Relaxed surfaces of ZnAgGaS3 (P21)

Miller indices refer to the conventional cell with roughly a = 7.8 Å, b = 6.4 Å, c = 10.1 Å, beta = 101.2°. A slab's termination, or an adsorbate's site, needn't be the most stable one. Unless it was free, the lattice is the bulk crystal's, which may come from another functional.

A (101) slab (8 Ag, 8 Ga, 24 S and 8 Zn atoms), relaxed in r2SCAN+rVV10:
48
Lattice="6.3797 0 0 0 13.7168 0 0 0 25.5111" pbc="T T F"
S 0.58 2.504 7.182
Ag 2.896 3.023 7.682
S 4.155 5.12 7.845
S 0.562 12.609 8.159
Zn 6.203 4.306 8.3
Ag 2.912 12.769 8.743
Ga 0.092 1.031 8.809
S 4.159 1.171 8.972
S 0.914 9.114 9.174
Ga 0.128 11.148 9.836
Ga 3.286 5.35 9.884
S 0.997 5.534 9.866
Zn 3.032 9.115 9.915
S 4.19 11.061 10.028
Zn 0.077 7.524 10.644
S 4.135 7.331 10.703
S 0.972 1.663 10.823
Ga 3.248 1.759 10.958
S 3.874 3.867 11.548
Ag 0.009 3.892 11.553
S 0.951 11.642 11.907
Zn 3.29 11.865 12.045
Ag 6.37 0.168 12.601
S 3.88 0.313 12.63
S 0.69 7.977 12.881
Ag 3.18 8.121 12.91
Zn 0.1 10.141 13.466
S 4.141 10.365 13.604
S 0.684 4.423 13.963
Ag 3.198 4.398 13.958
Ga 0.058 6.531 14.553
S 4.162 6.627 14.688
S 0.945 0.958 14.808
Zn 3.266 0.766 14.867
S 1.001 10.946 15.484
S 4.187 2.756 15.645
Ga 0.096 2.939 15.627
Zn 6.222 12.892 15.596
Ga 3.318 10.859 15.675
S 4.104 12.893 16.337
S 0.969 7.118 16.539
Ga 3.282 7.259 16.702
Ag 6.102 9.238 16.768
Zn 3.013 3.984 17.211
S 3.752 9.398 17.352
S 0.965 3.17 17.666
Ag 6.086 5.267 17.83
S 3.77 5.786 18.329

A (100) slab (8 Ag, 8 Ga, 24 S and 8 Zn atoms), relaxed in r2SCAN+rVV10 with the first 19 atoms held:
48
Lattice="6.3797 0 0 0 10.031 0 0 0 28.9328" pbc="T T F"
Ag 6.322 1.827 11.546
S 3.823 1.912 11.547
Ga 3.223 7.628 12.22
S 0.94 7.773 12.23
S 3.841 5.476 12.677
Ag 6.34 5.496 12.739
Zn 3.208 1.064 13.652
S 0.871 1.096 13.777
S 4.061 8.935 13.885
Zn 0.018 8.967 14.01
Ag 3.151 4.535 14.923
S 0.651 4.555 14.985
S 4.13 2.258 15.432
Ga 0.033 2.404 15.442
S 0.634 8.119 16.115
Ag 3.132 8.204 16.116
Ga 0.02 5.98 16.648
S 4.126 5.955 16.767
S 0.883 1.663 17.407
S 0.561 3.295 7.219
S 4.166 0.721 7.644
Ag 2.919 2.834 7.697
Ga 6.139 1.471 8.191
S 0.498 6.889 8.244
Ga 0.04 4.809 8.894
Ag 2.836 6.786 8.857
S 4.109 4.626 9.015
S 0.924 0.305 9.674
Zn 3.275 0.471 9.771
Zn 0.048 8.171 10.088
S 4.092 8.38 10.284
S 0.919 4.074 10.869
Ga 3.198 4.058 11.011
Zn 3.229 1.755 17.512
Zn 0.036 9.57 17.843
S 4.072 9.661 17.988
S 0.931 5.341 18.616
Ga 3.218 5.407 18.774
S 3.883 3.238 19.217
Ag 0.049 3.057 19.424
Ag 6.084 6.98 20.014
Ga 3.26 8.929 19.993
S 0.94 9.128 19.962
S 3.719 6.758 20.539
Zn 2.847 2.127 20.961
Zn 6.222 0.78 21.115
S 4.052 0.284 21.625
S 0.855 2.639 21.768

A (001) slab (8 Ag, 8 Ga, 24 S and 8 Zn atoms), relaxed in r2SCAN+rVV10:
48
Lattice="6.3797 0 0 0 7.8327 0 0 0 32.0938" pbc="T T F"
S 4.022 5.714 7.049
S 4.012 1.584 7.157
Zn 6.089 5.632 7.83
Zn 6.092 1.646 7.893
S 0.972 7.556 7.907
Ga 3.297 7.53 8.136
Ag 3.229 3.667 8.303
S 0.7 3.642 8.505
Ag 0.009 7.687 10.268
S 3.869 7.613 10.401
Ga 0.056 3.808 10.713
S 4.161 3.903 10.695
S 0.964 5.694 11.543
Ga 3.255 5.767 11.576
Ag 3.187 1.811 11.727
S 0.675 1.878 11.745
S 3.848 5.91 13.785
Ga 0.053 1.968 13.949
Ag 6.345 5.871 13.88
S 4.149 1.961 14.076
Zn 3.247 3.944 14.925
Zn 3.234 0.009 14.963
S 0.896 0.119 14.965
S 0.907 3.79 14.997
S 4.097 4.043 17.097
S 4.086 7.714 17.129
Zn 0.044 7.823 17.131
Zn 0.057 3.889 17.169
S 0.959 5.872 18.018
Ga 3.243 5.865 18.145
Ag 3.155 1.961 18.214
S 0.658 1.923 18.308
S 3.865 5.955 20.349
Ag 6.376 6.021 20.367
Ga 0.065 2.066 20.518
S 4.154 2.138 20.551
S 0.971 3.929 21.399
Ga 3.246 4.025 21.381
S 0.679 0.22 21.693
Ag 3.199 0.145 21.826
S 3.889 4.19 23.589
Ag 0.039 4.166 23.791
Ga 0.108 0.303 23.958
S 4.162 0.277 24.186
Zn 2.902 6.187 24.2
Zn 2.9 2.201 24.263
S 0.822 6.249 24.937
S 0.832 2.119 25.045
